Relaxed structures from a DFT study of the Si-terminated fluorite CoSi2(111) / CsCl-type RhAl(110) junction

They can include metastable forms and reference structures, such as a clean host or a free molecule. Learned potentials proposed many of the starting structures, and made any amorphous part.

The stack (Al40Co32Rh40Si64), relaxed in r2SCAN under constraints:
176
Lattice="9.9116 0 0 -1.6084 10.0015 0 0 0 35" pbc="T T F"
Si 5.678 0.708 6.5
Si 9.194 1.958 6.5
Si 2.798 3.208 6.5
Si 6.314 4.459 6.5
Si -0.082 5.709 6.5
Si 3.434 6.959 6.5
Si 6.95 8.209 6.5
Si 0.554 9.459 6.5
Co 3.541 1.145 7.255
Co 7.057 2.395 7.255
Co 0.661 3.645 7.255
Co 4.177 4.896 7.255
Co 7.693 6.146 7.255
Co 1.297 7.396 7.255
Co 4.813 8.646 7.255
Co -1.583 9.896 7.255
Si 7.8 0.332 8.01
Si 1.404 1.582 8.01
Si 4.92 2.832 8.01
Si 8.436 4.082 8.01
Si 2.04 5.332 8.01
Si 5.556 6.583 8.01
Si -0.84 7.833 8.01
Si 2.676 9.083 8.01
Si 3.54 1.153 9.556
Si 7.055 2.403 9.556
Si 0.66 3.653 9.556
Si 4.175 4.903 9.556
Si 7.691 6.154 9.556
Si 1.295 7.404 9.556
Si 4.811 8.654 9.556
Si -1.585 9.904 9.556
Co 7.798 0.34 10.311
Co 1.403 1.59 10.311
Co 4.918 2.84 10.311
Co 8.434 4.09 10.311
Co 2.038 5.34 10.311
Co 5.554 6.59 10.311
Co -0.842 7.841 10.311
Co 2.674 9.091 10.311
Si 5.661 0.776 11.066
Si 9.177 2.027 11.066
Si 2.781 3.277 11.066
Si 6.297 4.527 11.066
Si -0.099 5.777 11.066
Si 3.417 7.027 11.066
Si 6.933 8.277 11.066
Si 0.537 9.528 11.066
Si 7.799 0.353 12.618
Si 1.392 1.624 12.607
Si 4.889 2.847 12.61
Si 8.418 4.103 12.606
Si 2.024 5.357 12.621
Si 5.557 6.611 12.609
Si -0.876 7.846 12.616
Si 2.655 9.107 12.6
Co 0.497 9.563 13.337
Co 5.642 0.762 13.378
Co 9.193 2.06 13.395
Co 2.757 3.296 13.395
Co 6.273 4.549 13.358
Co -0.13 5.77 13.388
Co 3.433 7.05 13.362
Co 6.91 8.287 13.418
Si 7.025 2.467 14.008
Si 1.263 7.484 14.009
Si 3.5 1.216 14.12
Si 4.146 4.97 14.136
Si 0.648 3.744 14.207
Si 7.653 6.221 14.16
Si 4.795 8.722 14.177
Si 8.284 9.987 14.15
Si 5.634 0.743 15.633
Si 6.27 4.54 15.621
Si 3.43 7.061 15.605
Si 0.468 9.549 15.588
Si 9.211 2.088 15.671
Si 2.771 3.275 15.661
Si -0.149 5.758 15.665
Si 6.903 8.291 15.707
Co 1.226 7.485 16.217
Co 7.039 2.48 16.255
Co 3.48 1.156 16.442
Co 9.893 0.005 16.502
Co 4.145 4.91 16.483
Co 7.644 6.197 16.519
Co 4.757 8.699 16.64
Co 0.71 3.793 16.653
Si 7.759 0.471 16.958
Si 1.384 1.666 17.024
Si 4.942 2.774 16.967
Si 2.068 5.607 16.987
Si 5.483 6.545 17.036
Si -0.821 7.917 17.028
Si 2.521 9.095 16.995
Si 8.339 4.121 17.078
Al 6.978 2.503 18.889
Rh 4.634 1.381 19.048
Rh 6.606 5.087 19.017
Rh 3.96 6.251 18.993
Rh 1.29 7.545 18.954
Al 2.46 0.044 19.059
Al 9.626 1.227 19.052
Al 4.19 3.838 19.114
Al 8.837 6.259 19.057
Rh 7.377 0.005 19.189
Rh 1.909 2.507 19.169
Rh 9.216 3.749 19.204
Al 1.515 4.964 19.238
Al 6.257 7.593 19.186
Rh -1.393 8.785 19.152
Al 3.601 8.775 19.173
Al 5.234 5.656 21.15
Al 2.56 6.901 21.144
Al 6.005 0.681 21.18
Al 3.355 1.906 21.182
Rh 8.29 1.9 21.229
Rh 5.642 3.178 21.159
Al 7.881 4.421 21.183
Rh 0.269 5.689 21.25
Al -0.081 8.163 21.172
Rh 2.163 9.399 21.21
Al 7.129 9.421 21.245
Rh 1.087 0.65 21.268
Al 0.667 3.138 21.27
Rh 2.941 4.403 21.255
Rh 7.534 6.929 21.259
Rh 4.832 8.133 21.257
Al 2.418 0.033 23.341
Rh 7.36 0.029 23.329
Rh 4.695 1.289 23.309
Al 9.64 1.283 23.339
Rh 2.02 2.532 23.349
Al 6.963 2.534 23.322
Al 4.302 3.783 23.328
Rh 9.234 3.786 23.33
Al 1.611 5.038 23.349
Rh 6.564 5.031 23.311
Rh 3.888 6.278 23.321
Rh 1.216 7.54 23.324
Al 3.48 8.78 23.344
Rh 8.448 8.786 23.348
Al 8.847 6.289 23.357
Al 6.169 7.528 23.356
Rh 1.072 0.657 25.442
Al 6.028 0.657 25.442
Al 3.349 1.907 25.442
Rh 8.304 1.907 25.442
Al 0.67 3.158 25.442
Rh 5.625 3.158 25.442
Rh 2.946 4.408 25.442
Al 7.902 4.408 25.442
Rh 0.268 5.658 25.442
Al 5.223 5.658 25.442
Al 2.544 6.908 25.442
Rh 7.5 6.908 25.442
Al -0.135 8.158 25.442
Rh 4.821 8.158 25.442
Rh 2.142 9.409 25.442
Al 7.098 9.409 25.442
Al 2.411 0.032 27.557
Rh 7.367 0.032 27.557
Rh 4.688 1.282 27.557
Al 9.644 1.282 27.557
Rh 2.009 2.533 27.557
Al 6.965 2.533 27.557
Al 4.286 3.783 27.557
Rh 9.242 3.783 27.557
Al 1.607 5.033 27.557
Rh 6.563 5.033 27.557
Rh 3.884 6.283 27.557
Al 8.84 6.283 27.557
Rh 1.205 7.533 27.557
Al 6.161 7.533 27.557
Al 3.482 8.783 27.557
Rh 8.438 8.783 27.557

The stack (Al40Co32Rh40Si64), relaxed in r2SCAN under constraints:
176
Lattice="9.9116 0 0 -1.6084 10.0015 0 0 0 35" pbc="T T F"
Si 5.678 0.708 6.5
Si 9.194 1.958 6.5
Si 2.798 3.208 6.5
Si 6.314 4.459 6.5
Si -0.082 5.709 6.5
Si 3.434 6.959 6.5
Si 6.95 8.209 6.5
Si 0.554 9.459 6.5
Co 3.541 1.145 7.255
Co 7.057 2.395 7.255
Co 0.661 3.645 7.255
Co 4.177 4.896 7.255
Co 7.693 6.146 7.255
Co 1.297 7.396 7.255
Co 4.813 8.646 7.255
Co -1.583 9.896 7.255
Si 7.8 0.332 8.01
Si 1.404 1.582 8.01
Si 4.92 2.832 8.01
Si 8.436 4.082 8.01
Si 2.04 5.332 8.01
Si 5.556 6.583 8.01
Si -0.84 7.833 8.01
Si 2.676 9.083 8.01
Si 3.54 1.153 9.556
Si 7.055 2.403 9.556
Si 0.66 3.653 9.556
Si 4.175 4.903 9.556
Si 7.691 6.154 9.556
Si 1.295 7.404 9.556
Si 4.811 8.654 9.556
Si -1.585 9.904 9.556
Co 7.798 0.34 10.311
Co 1.403 1.59 10.311
Co 4.918 2.84 10.311
Co 8.434 4.09 10.311
Co 2.038 5.34 10.311
Co 5.554 6.59 10.311
Co -0.842 7.841 10.311
Co 2.674 9.091 10.311
Si 5.661 0.776 11.066
Si 9.177 2.027 11.066
Si 2.781 3.277 11.066
Si 6.297 4.527 11.066
Si -0.099 5.777 11.066
Si 3.417 7.027 11.066
Si 6.933 8.277 11.066
Si 0.537 9.528 11.066
Si 7.787 0.367 12.613
Si 1.404 1.592 12.612
Si 4.899 2.863 12.617
Si 8.435 4.115 12.609
Si 2.018 5.345 12.617
Si 5.547 6.615 12.61
Si -0.835 7.864 12.617
Si 2.668 9.119 12.609
Co 3.386 7.055 13.348
Co 5.641 0.805 13.37
Co 9.175 2.058 13.357
Co 2.761 3.274 13.399
Co 6.304 4.54 13.358
Co -0.114 5.796 13.386
Co 6.934 8.3 13.366
Co 0.558 9.545 13.406
Si 7.029 2.466 14.14
Si 4.152 4.99 14.055
Si 7.669 6.233 14.137
Si 4.78 8.728 14.097
Si -1.592 9.983 14.089
Si 3.534 1.234 14.193
Si 0.634 3.741 14.162
Si 1.262 7.47 14.154
Si 5.659 0.788 15.633
Si 9.172 2.057 15.589
Si 6.296 4.545 15.597
Si 3.363 7.047 15.61
Si 6.943 8.297 15.611
Si 2.776 3.298 15.668
Si -0.127 5.791 15.659
Si 0.569 9.551 15.679
Co 4.17 5.015 16.303
Co 0.044 0.038 16.392
Co 4.755 8.714 16.381
Co 7.056 2.374 16.482
Co 0.59 3.744 16.526
Co 7.632 6.229 16.498
Co 1.241 7.433 16.518
Co 3.616 1.259 16.609
Si 7.824 0.241 17.003
Si 1.443 1.676 17.011
Si 8.272 4.13 16.994
Si 5.482 6.727 16.974
Si -0.897 7.935 17.017
Si 2.64 9.121 17.019
Si 4.958 3.096 17.093
Si 2.121 5.35 17.054
Rh 9.177 2.031 18.162
Rh 3.998 4.651 19.031
Al 0.881 8.371 19.04
Rh 5.73 8.403 19.043
Al 8.049 9.636 19.024
Al 1.585 3.39 19.076
Rh 6.666 3.38 19.055
Al 3.538 7.153 19.149
Rh 2.007 0.893 19.159
Al 6.958 0.928 19.23
Al 4.242 2.089 19.201
Rh 1.312 5.897 19.166
Al 6.321 5.856 19.166
Rh 8.501 7.127 19.164
Rh 3.081 9.655 19.229
Al 8.989 4.603 19.282
Al 0.661 1.552 21.142
Al 7.986 2.752 21.171
Al 5.288 4.011 21.178
Al 2.634 5.284 21.212
Al 7.129 7.778 21.184
Rh -0.499 9.035 21.226
Al 4.487 9.008 21.232
Al 3.371 0.279 21.267
Rh 8.349 0.259 21.251
Rh 5.669 1.525 21.288
Rh 2.985 2.804 21.254
Rh 0.361 4.053 21.31
Rh 7.566 5.244 21.281
Al -0.073 6.548 21.259
Rh 4.89 6.512 21.261
Rh 2.192 7.778 21.292
Rh 2.048 0.907 23.348
Rh 9.296 2.146 23.334
Rh 8.483 7.152 23.348
Al 7.024 0.892 23.369
Al 4.334 2.154 23.37
Al 1.668 3.408 23.387
Rh 6.618 3.395 23.355
Rh 3.942 4.649 23.354
Al 8.9 4.649 23.387
Rh 1.27 5.92 23.386
Al 6.212 5.89 23.375
Al 3.538 7.15 23.373
Al 0.845 8.411 23.366
Rh 5.808 8.382 23.368
Al 8.086 9.648 23.354
Rh 3.132 9.653 23.368
Al 3.401 0.273 25.471
Rh 8.357 0.273 25.471
Al 0.722 1.524 25.471
Rh 5.678 1.524 25.471
Rh 2.999 2.774 25.471
Al 7.955 2.774 25.471
Rh 0.32 4.024 25.471
Al 5.276 4.024 25.471
Al 2.597 5.274 25.471
Rh 7.553 5.274 25.471
Al -0.082 6.524 25.471
Rh 4.874 6.524 25.471
Rh 2.195 7.775 25.471
Al 7.151 7.775 25.471
Rh -0.484 9.025 25.471
Al 4.472 9.025 25.471
Rh 2.062 0.899 27.586
Al 7.018 0.899 27.586
Al 4.339 2.149 27.586
Rh 9.294 2.149 27.586
Al 1.66 3.399 27.586
Rh 6.616 3.399 27.586
Rh 3.937 4.649 27.586
Al 8.892 4.649 27.586
Rh 1.258 5.899 27.586
Al 6.213 5.899 27.586
Al 3.534 7.149 27.586
Rh 8.49 7.15 27.586
Al 0.856 8.4 27.586
Rh 5.811 8.4 27.586
Rh 3.132 9.65 27.586
Al 8.088 9.65 27.586

The stack (Al39Co32Rh39Si64), relaxed in r2SCAN under constraints:
174
Lattice="9.9116 0 0 -1.6084 10.0015 0 0 0 35" pbc="T T F"
Si 5.678 0.708 6.5
Si 9.194 1.958 6.5
Si 2.798 3.208 6.5
Si 6.314 4.459 6.5
Si -0.082 5.709 6.5
Si 3.434 6.959 6.5
Si 6.95 8.209 6.5
Si 0.554 9.459 6.5
Co 3.541 1.145 7.255
Co 7.057 2.395 7.255
Co 0.661 3.645 7.255
Co 4.177 4.896 7.255
Co 7.693 6.146 7.255
Co 1.297 7.396 7.255
Co 4.813 8.646 7.255
Co -1.583 9.896 7.255
Si 7.8 0.332 8.01
Si 1.404 1.582 8.01
Si 4.92 2.832 8.01
Si 8.436 4.082 8.01
Si 2.04 5.332 8.01
Si 5.556 6.583 8.01
Si -0.84 7.833 8.01
Si 2.676 9.083 8.01
Si 3.54 1.153 9.556
Si 7.055 2.403 9.556
Si 0.66 3.653 9.556
Si 4.175 4.903 9.556
Si 7.691 6.154 9.556
Si 1.295 7.404 9.556
Si 4.811 8.654 9.556
Si -1.585 9.904 9.556
Co 7.798 0.34 10.311
Co 1.403 1.59 10.311
Co 4.918 2.84 10.311
Co 8.434 4.09 10.311
Co 2.038 5.34 10.311
Co 5.554 6.59 10.311
Co -0.842 7.841 10.311
Co 2.674 9.091 10.311
Si 5.661 0.776 11.066
Si 9.177 2.027 11.066
Si 2.781 3.277 11.066
Si 6.297 4.527 11.066
Si -0.099 5.777 11.066
Si 3.417 7.027 11.066
Si 6.933 8.277 11.066
Si 0.537 9.528 11.066
Si 7.815 0.38 12.617
Si 1.408 1.581 12.603
Si 4.92 2.817 12.605
Si 8.398 4.118 12.608
Si 2.042 5.362 12.612
Si 5.559 6.611 12.608
Si -0.856 7.862 12.614
Si 2.682 9.079 12.609
Co 2.783 3.267 13.344
Co -0.129 5.79 13.346
Co 5.671 0.747 13.387
Co 9.2 2.086 13.383
Co 6.249 4.533 13.393
Co 3.45 7.038 13.412
Co 6.925 8.316 13.383
Co 0.549 9.516 13.372
Si 0.017 0.004 14.111
Si 3.536 1.187 14.102
Si 7.039 2.464 14.063
Si 0.666 3.773 14.131
Si 4.122 4.964 14.145
Si 7.643 6.236 14.101
Si 1.285 7.436 14.109
Si 4.817 8.712 14.205
Si 2.815 3.2 15.556
Si -0.214 5.801 15.592
Si 0.587 9.453 15.609
Si 5.69 0.733 15.661
Si 9.251 2.195 15.652
Si 6.185 4.586 15.652
Si 3.477 7.054 15.69
Si 6.942 8.337 15.656
Co 7.043 2.523 16.341
Co 0.093 0.102 16.404
Co 7.584 6.254 16.402
Co 1.308 7.21 16.41
Co 3.564 1.096 16.458
Co 0.86 3.965 16.511
Co 3.809 4.944 16.579
Co 4.87 8.695 16.694
Si 7.87 0.499 16.871
Si 4.874 2.886 16.936
Si 1.469 1.775 16.965
Si -0.845 7.986 16.97
Si 2.57 8.969 17.049
Si 8.395 4.236 17.056
Si 5.436 6.436 17.225
Si 1.751 5.501 18.173
Al 2.751 0.415 18.928
Rh 2.234 3.069 18.929
Al -0.012 1.644 19.048
Rh 4.914 1.787 18.995
Al 7.242 2.915 18.954
Al 4.49 4.483 18.975
Rh 6.936 5.476 18.992
Rh 1.534 7.847 19.017
Al 6.48 7.946 19.014
Rh 7.631 0.388 19.127
Rh -0.295 4.204 19.07
Al -0.752 6.643 19.11
Al 3.875 9.079 19.112
Rh -1.176 9.164 19.056
Al 3.636 2.341 21.047
Al 5.512 6.102 21.049
Al 2.902 7.26 21.016
Rh 1.404 1.076 21.114
Al 6.292 1.095 21.12
Rh 8.602 2.313 21.132
Al 1.023 3.571 21.118
Rh 5.936 3.602 21.078
Al 8.23 4.82 21.112
Al 0.193 8.557 21.09
Rh 2.448 9.801 21.105
Rh 3.277 4.813 21.159
Rh 0.603 6.063 21.179
Rh 7.804 7.332 21.174
Rh 5.137 8.573 21.203
Al 7.42 9.817 21.154
Al 2.727 0.44 23.23
Al 0.048 1.694 23.235
Rh 4.99 1.703 23.209
Rh 2.316 2.924 23.245
Al 7.264 2.956 23.224
Rh -0.359 4.182 23.235
Al 4.593 4.201 23.215
Al 1.928 5.441 23.246
Rh 6.873 5.444 23.225
Al -0.742 6.689 23.231
Rh 4.196 6.695 23.233
Rh 1.529 7.951 23.228
Rh -1.149 9.2 23.239
Al 3.785 9.197 23.246
Rh 7.681 0.465 23.253
Al 6.476 7.947 23.268
Rh 1.385 1.069 25.341
Al 6.341 1.069 25.341
Al 3.662 2.319 25.341
Rh 8.618 2.319 25.341
Al 0.983 3.57 25.341
Rh 5.939 3.57 25.341
Rh 3.26 4.82 25.341
Al 8.216 4.82 25.341
Rh 0.581 6.07 25.341
Al 5.537 6.07 25.341
Al 2.858 7.32 25.341
Rh 7.814 7.32 25.341
Al 0.179 8.57 25.341
Rh 5.135 8.57 25.341
Rh 2.456 9.821 25.341
Al 7.412 9.821 25.341
Al 2.725 0.444 27.456
Rh 7.68 0.444 27.456
Al 0.046 1.694 27.456
Rh 5.002 1.694 27.456
Rh 2.323 2.945 27.456
Al 7.278 2.945 27.456
Rh -0.356 4.195 27.456
Al 4.599 4.195 27.456
Al 1.92 5.445 27.456
Rh 6.876 5.445 27.456
Al -0.758 6.695 27.456
Rh 4.197 6.695 27.456
Rh 1.518 7.945 27.456
Al 6.474 7.945 27.456
Rh -1.161 9.195 27.456
Al 3.795 9.195 27.456

The stack (Al40Co32Rh40Si64), relaxed in r2SCAN under constraints:
176
Lattice="9.9116 0 0 -1.6084 10.0015 0 0 0 35" pbc="T T F"
Si 5.678 0.708 6.5
Si 9.194 1.958 6.5
Si 2.798 3.208 6.5
Si 6.314 4.459 6.5
Si -0.082 5.709 6.5
Si 3.434 6.959 6.5
Si 6.95 8.209 6.5
Si 0.554 9.459 6.5
Co 3.541 1.145 7.255
Co 7.057 2.395 7.255
Co 0.661 3.645 7.255
Co 4.177 4.896 7.255
Co 7.693 6.146 7.255
Co 1.297 7.396 7.255
Co 4.813 8.646 7.255
Co -1.583 9.896 7.255
Si 7.8 0.332 8.01
Si 1.404 1.582 8.01
Si 4.92 2.832 8.01
Si 8.436 4.082 8.01
Si 2.04 5.332 8.01
Si 5.556 6.583 8.01
Si -0.84 7.833 8.01
Si 2.676 9.083 8.01
Si 3.54 1.153 9.556
Si 7.055 2.403 9.556
Si 0.66 3.653 9.556
Si 4.175 4.903 9.556
Si 7.691 6.154 9.556
Si 1.295 7.404 9.556
Si 4.811 8.654 9.556
Si -1.585 9.904 9.556
Co 7.798 0.34 10.311
Co 1.403 1.59 10.311
Co 4.918 2.84 10.311
Co 8.434 4.09 10.311
Co 2.038 5.34 10.311
Co 5.554 6.59 10.311
Co -0.842 7.841 10.311
Co 2.674 9.091 10.311
Si 5.661 0.776 11.066
Si 9.177 2.027 11.066
Si 2.781 3.277 11.066
Si 6.297 4.527 11.066
Si -0.099 5.777 11.066
Si 3.417 7.027 11.066
Si 6.933 8.277 11.066
Si 0.537 9.528 11.066
Si 2.036 5.328 12.516
Si 7.8 0.35 12.608
Si 1.402 1.615 12.601
Si 4.9 2.846 12.609
Si 8.442 4.122 12.607
Si 5.533 6.612 12.605
Si -0.884 7.852 12.593
Si 2.666 9.097 12.575
Co 5.638 0.757 13.37
Co 9.186 2.039 13.393
Co 2.758 3.316 13.444
Co 6.304 4.545 13.37
Co -0.07 5.792 13.444
Co 3.377 7.019 13.423
Co 6.907 8.276 13.413
Co 0.51 9.554 13.366
Si 7.03 2.451 14.005
Si 1.244 7.539 13.98
Si 3.523 1.193 14.137
Si 0.604 3.681 14.149
Si 4.231 4.942 14.109
Si 7.66 6.224 14.145
Si 4.804 8.731 14.149
Si 8.282 9.978 14.138
Co 1.997 5.426 14.892
Si 5.685 0.75 15.632
Si 3.573 7.09 15.619
Si 0.503 9.49 15.591
Si 9.251 2.111 15.678
Si 2.855 3.134 15.688
Si 6.261 4.552 15.654
Si -0.207 5.798 15.689
Si 6.904 8.316 15.717
Co 7.076 2.509 16.256
Co 0.038 0.029 16.489
Co 3.547 0.999 16.509
Co 4.015 4.938 16.467
Co 7.657 6.229 16.513
Co 0.859 3.935 16.624
Co 4.757 8.734 16.646
Si 7.801 0.481 16.96
Si 1.426 1.714 17.049
Si 4.955 2.749 16.99
Si -0.755 7.932 17.031
Si 2.395 8.752 16.971
Si 8.397 4.133 17.077
Si 1.939 6.105 17.082
Si 5.505 6.501 17.078
Al 7.045 2.591 18.904
Rh 1.344 7.571 18.906
Al 2.554 0.117 19.022
Rh 6.679 5.182 19.05
Rh 4.013 6.368 19.013
Al 9.693 1.301 19.087
Rh 4.705 1.499 19.083
Al 4.282 3.95 19.115
Al -1.014 6.328 19.103
Rh -1.314 8.851 19.148
Al 3.646 8.93 19.134
Rh 7.448 0.087 19.199
Rh 1.987 2.583 19.17
Rh 9.293 3.832 19.199
Al 1.618 5.004 19.218
Al 6.318 7.68 19.177
Al 6.078 0.774 21.192
Al 3.425 1.996 21.198
Rh 8.367 1.985 21.236
Rh 5.721 3.275 21.18
Al 7.965 4.502 21.198
Rh 0.352 5.771 21.243
Al 5.308 5.751 21.167
Al 2.629 6.993 21.156
Al -0.02 8.249 21.192
Rh 4.895 8.228 21.25
Rh 2.227 9.485 21.197
Al 7.204 9.502 21.249
Rh 1.161 0.73 21.263
Al 0.744 3.221 21.272
Rh 3.017 4.491 21.256
Rh 7.603 7.016 21.269
Al 2.496 0.121 23.344
Rh 7.437 0.117 23.332
Al -0.192 1.369 23.341
Rh 4.772 1.376 23.317
Al 7.042 2.624 23.33
Rh -0.597 3.874 23.334
Al 4.38 3.872 23.334
Rh 6.643 5.123 23.322
Rh 3.965 6.369 23.326
Rh 1.294 7.629 23.324
Al 3.556 8.87 23.343
Rh 2.097 2.618 23.351
Al 1.69 5.125 23.353
Al -0.984 6.376 23.358
Al 6.241 7.62 23.358
Rh -1.387 8.874 23.354
Rh 1.153 0.746 25.445
Al 6.109 0.746 25.445
Al 3.43 1.997 25.445
Rh 8.386 1.997 25.445
Al 0.751 3.247 25.445
Rh 5.707 3.247 25.445
Rh 3.028 4.497 25.445
Al 7.984 4.497 25.445
Rh 0.349 5.747 25.445
Al 5.305 5.747 25.445
Al 2.626 6.997 25.445
Rh 7.582 6.997 25.445
Al -0.053 8.247 25.445
Rh 4.903 8.247 25.445
Rh 2.224 9.498 25.445
Al 7.18 9.498 25.445
Al 2.493 0.121 27.561
Rh 7.448 0.121 27.561
Al -0.186 1.371 27.561
Rh 4.769 1.371 27.561
Rh 2.091 2.622 27.561
Al 7.046 2.622 27.561
Rh -0.588 3.872 27.561
Al 4.367 3.872 27.561
Al 1.688 5.122 27.561
Rh 6.644 5.122 27.561
Al -0.991 6.372 27.561
Rh 3.965 6.372 27.561
Rh 1.286 7.622 27.561
Al 6.242 7.622 27.561
Rh -1.393 8.873 27.561
Al 3.563 8.873 27.561

The stack (Al39Co32Rh39Si64), relaxed in r2SCAN under constraints:
174
Lattice="9.9116 0 0 -1.6084 10.0015 0 0 0 35" pbc="T T F"
Si 5.678 0.708 6.5
Si 9.194 1.958 6.5
Si 2.798 3.208 6.5
Si 6.314 4.459 6.5
Si -0.082 5.709 6.5
Si 3.434 6.959 6.5
Si 6.95 8.209 6.5
Si 0.554 9.459 6.5
Co 3.541 1.145 7.255
Co 7.057 2.395 7.255
Co 0.661 3.645 7.255
Co 4.177 4.896 7.255
Co 7.693 6.146 7.255
Co 1.297 7.396 7.255
Co 4.813 8.646 7.255
Co -1.583 9.896 7.255
Si 7.8 0.332 8.01
Si 1.404 1.582 8.01
Si 4.92 2.832 8.01
Si 8.436 4.082 8.01
Si 2.04 5.332 8.01
Si 5.556 6.583 8.01
Si -0.84 7.833 8.01
Si 2.676 9.083 8.01
Si 3.54 1.153 9.556
Si 7.055 2.403 9.556
Si 0.66 3.653 9.556
Si 4.175 4.903 9.556
Si 7.691 6.154 9.556
Si 1.295 7.404 9.556
Si 4.811 8.654 9.556
Si -1.585 9.904 9.556
Co 7.798 0.34 10.311
Co 1.403 1.59 10.311
Co 4.918 2.84 10.311
Co 8.434 4.09 10.311
Co 2.038 5.34 10.311
Co 5.554 6.59 10.311
Co -0.842 7.841 10.311
Co 2.674 9.091 10.311
Si 5.661 0.776 11.066
Si 9.177 2.027 11.066
Si 2.781 3.277 11.066
Si 6.297 4.527 11.066
Si -0.099 5.777 11.066
Si 3.417 7.027 11.066
Si 6.933 8.277 11.066
Si 0.537 9.528 11.066
Si 7.789 0.338 12.608
Si 1.409 1.609 12.608
Si 4.941 2.859 12.608
Si 8.431 4.133 12.613
Si 2.038 5.37 12.616
Si 5.548 6.585 12.617
Si -0.871 7.863 12.618
Si 2.687 9.095 12.614
Co 9.153 2.054 13.328
Co 5.664 0.783 13.37
Co 2.807 3.302 13.358
Co 6.315 4.547 13.401
Co -0.106 5.822 13.378
Co 3.422 7.04 13.393
Co 6.893 8.274 13.403
Co 0.55 9.521 13.354
Si 0.641 3.726 14.049
Si -1.596 9.987 14.042
Si 3.521 1.215 14.102
Si 7.034 2.464 14.145
Si 4.173 4.977 14.142
Si 7.683 6.242 14.19
Si 1.29 7.47 14.184
Si 4.771 8.733 14.193
Si 5.622 0.762 15.621
Si 9.135 2.016 15.586
Si 2.79 3.262 15.598
Si -0.082 5.807 15.645
Si 0.595 9.519 15.614
Si 6.341 4.531 15.661
Si 3.419 7.052 15.657
Si 6.912 8.34 15.666
Co 0.039 0.005 16.271
Co 0.62 3.692 16.287
Co 3.507 1.203 16.426
Co 7.029 2.405 16.513
Co 4.237 4.995 16.51
Co 7.736 6.26 16.583
Co 1.347 7.362 16.575
Co 4.695 8.781 16.621
Si 8.437 4.108 16.942
Si 4.864 2.889 17.004
Si 2.065 5.215 17.008
Si 5.552 6.754 16.975
Si -0.8 8.081 17.046
Si 1.325 1.719 17.073
Si 7.925 0.411 17.253
Si 2.467 9.166 17.39
Rh 5.556 0.91 18.217
Rh 3.356 7.261 18.788
Al 3.015 1.196 18.861
Rh 7.998 9.787 18.909
Al 9.107 2.236 19.016
Al 6.471 3.358 18.989
Rh 1.405 3.528 18.952
Al 3.742 4.619 18.984
Rh 5.947 5.911 19.05
Al 0.933 6.081 19.037
Rh 0.707 8.528 18.986
Al 5.585 8.627 18.98
Rh 8.615 4.744 19.136
Al 8.163 7.185 19.08
Al 5.44 1.621 20.865
Al 8.144 0.421 20.986
Al 2.795 2.886 21.034
Al 4.641 6.668 21.02
Al 2.027 7.911 20.996
Al -0.647 9.163 21.049
Rh 4.258 9.176 21.029
Rh 3.187 0.399 21.144
Rh 0.522 1.643 21.11
Rh 7.745 2.876 21.139
Al 0.131 4.128 21.093
Rh 5.075 4.121 21.12
Rh 2.402 5.402 21.053
Rh 6.934 7.938 21.086
Al 7.314 5.396 21.159
Rh -0.305 6.644 21.154
Al 1.864 1.019 23.192
Rh 6.813 1.025 23.169
Rh 4.142 2.272 23.18
Al 9.106 2.262 23.19
Rh 1.468 3.536 23.192
Al 6.406 3.52 23.209
Al 3.741 4.773 23.187
Rh 8.693 4.776 23.227
Al 1.066 6.026 23.199
Rh 6.006 6.057 23.206
Rh 3.329 7.271 23.168
Al 8.283 7.288 23.211
Rh 0.663 8.51 23.207
Al 5.583 8.552 23.163
Al 2.944 9.78 23.182
Rh 7.888 9.771 23.187
Rh 3.203 0.401 25.297
Al 8.159 0.401 25.297
Rh 0.524 1.651 25.297
Al 5.48 1.651 25.297
Al 2.801 2.902 25.297
Rh 7.757 2.902 25.297
Al 0.122 4.152 25.297
Rh 5.078 4.152 25.297
Rh 2.399 5.402 25.297
Al 7.355 5.402 25.297
Rh -0.28 6.652 25.297
Al 4.676 6.652 25.297
Al 1.997 7.902 25.297
Rh 6.953 7.902 25.297
Al -0.682 9.152 25.297
Rh 4.274 9.152 25.297
Al 1.864 1.026 27.413
Rh 6.819 1.026 27.413
Rh 4.14 2.276 27.413
Al 9.096 2.276 27.413
Rh 1.462 3.527 27.413
Al 6.417 3.527 27.413
Al 3.738 4.777 27.413
Rh 8.694 4.777 27.413
Al 1.059 6.027 27.413
Rh 6.015 6.027 27.413
Rh 3.336 7.277 27.413
Al 8.292 7.277 27.413
Rh 0.657 8.527 27.413
Al 5.613 8.527 27.413
Al 2.934 9.778 27.413
Rh 7.89 9.778 27.413
